Relaxed crystal structures

Fe3Si (Fm-3m), relaxed in r2SCAN:
{"group": "Fm-3m", "cell": {"a": 5.621}, "sites": [["Fe", "4a", 0, 0, 0], ["Fe", "8c", 0.25, 0.25, 0.25], ["Si", "4b", 0.5, 0.5, 0.5]]}

FeAl (P4/mmm), relaxed in r2SCAN:
{"group": "P4/mmm", "cell": {"a": 3.052, "c": 2.711}, "sites": [["Fe", "1a", 0, 0, 0], ["Al", "1d", 0.5, 0.5, 0.5]]}

FeAl (P4/mmm), relaxed in revTPSS:
{"group": "P4/mmm", "cell": {"a": 2.92, "c": 2.735}, "sites": [["Fe", "1a", 0, 0, 0], ["Al", "1d", 0.5, 0.5, 0.5]]}

Fe3B (Pnma), relaxed in r2SCAN:
{"group": "Pnma", "cell": {"a": 5.491, "b": 6.702, "c": 4.322}, "sites": [["Fe", "4c", 0.0196, 0.25, 0.1088], ["Fe", "8d", 0.1761, 0.0552, 0.6459], ["B", "4c", 0.386, 0.25, 0.9209]]}

Fe9Co7 (Pm-3m), relaxed in r2SCAN:
{"group": "Pm-3m", "cell": {"a": 5.677}, "sites": [["Fe", "1a", 0, 0, 0], ["Fe", "8g", 0.2504, 0.2504, 0.2504], ["Co", "1b", 0.5, 0.5, 0.5], ["Co", "3c", 0, 0.5, 0.5], ["Co", "3d", 0.5, 0, 0]]}

Fe3Co (P4/mmm), relaxed in r2SCAN:
{"group": "P4/mmm", "cell": {"a": 4.022, "c": 2.834}, "sites": [["Fe", "1a", 0, 0, 0], ["Fe", "2e", 0, 0.5, 0.5], ["Co", "1c", 0.5, 0.5, 0]]}

Fe13Co3 (P4/mmm), relaxed in r2SCAN:
{"group": "P4/mmm", "cell": {"a": 5.689, "c": 5.687}, "sites": [["Fe", "1a", 0, 0, 0], ["Fe", "2e", 0, 0.5, 0.5], ["Fe", "2f", 0, 0.5, 0], ["Fe", "8r", 0.2514, 0.2514, 0.2519], ["Co", "1b", 0, 0, 0.5], ["Co", "1c", 0.5, 0.5, 0], ["Co", "1d", 0.5, 0.5, 0.5]]}

FeNi (P4/mmm), relaxed in r2SCAN:
{"group": "P4/mmm", "cell": {"a": 2.513, "c": 3.533}, "sites": [["Fe", "1a", 0, 0, 0], ["Ni", "1d", 0.5, 0.5, 0.5]]}

Fe7Co (Im-3m), relaxed in r2SCAN:
{"group": "Im-3m", "cell": {"a": 5.694}, "sites": [["Fe", "6b", 0, 0.5, 0.5], ["Fe", "8c", 0.25, 0.25, 0.25], ["Co", "2a", 0, 0, 0]]}

Mo6Fe7 (R-3m), relaxed in r2SCAN:
{"group": "R-3m", "cell": {"a": 4.793, "c": 26.052}, "sites": [["Mo", "6c", 0, 0, 0.1682], ["Mo", "6c", 0, 0, 0.3499], ["Mo", "6c", 0, 0, 0.4537], ["Fe", "3a", 0, 0, 0], ["Fe", "18h", 0.1656, 0.8344, 0.7429]]}
